Relaxed crystal structures

Nd2Ir2O7 (Fd-3m), relaxed in PBEsol:
{"group": "Fd-3m", "origin": 2, "cell": {"a": 10.335}, "sites": [["Nd", "16d", 0.5, 0.5, 0.5], ["Ir", "16c", 0, 0, 0], ["O", "48f", 0.3314, 0.125, 0.125], ["O", "8b", 0.375, 0.375, 0.375]]}

Nd2Ir2O7 (R-3), relaxed in r2SCAN:
{"group": "R-3", "cell": {"a": 13.199, "c": 16.272}, "sites": [["Nd", "3a", 0, 0, 0], ["Nd", "9e", 0.5, 0, 0], ["Nd", "6c", 0, 0, 0.3873], ["Nd", "18f", 0.1962, 0.1027, 0.2163], ["Ir", "18f", 0.9336, 0.219, 0.4694], ["Ir", "18f", 0.7219, 0.1149, 0.366], ["O", "18f", 0.8617, 0.9284, 0.2824], ["O", "18f", 0.2421, 0.1227, 0.3687], ["O", "18f", 0.4435, 0.2239, 0.4624], ["O", "18f", 0.1269, 0.9213, 0.4587], ["O", "18f", 0.6862, 0.6947, 0.2331], ["O", "18f", 0.8844, 0.0878, 0.0494], ["O", "18f", 0.3198, 0.3058, 0.2667]]}
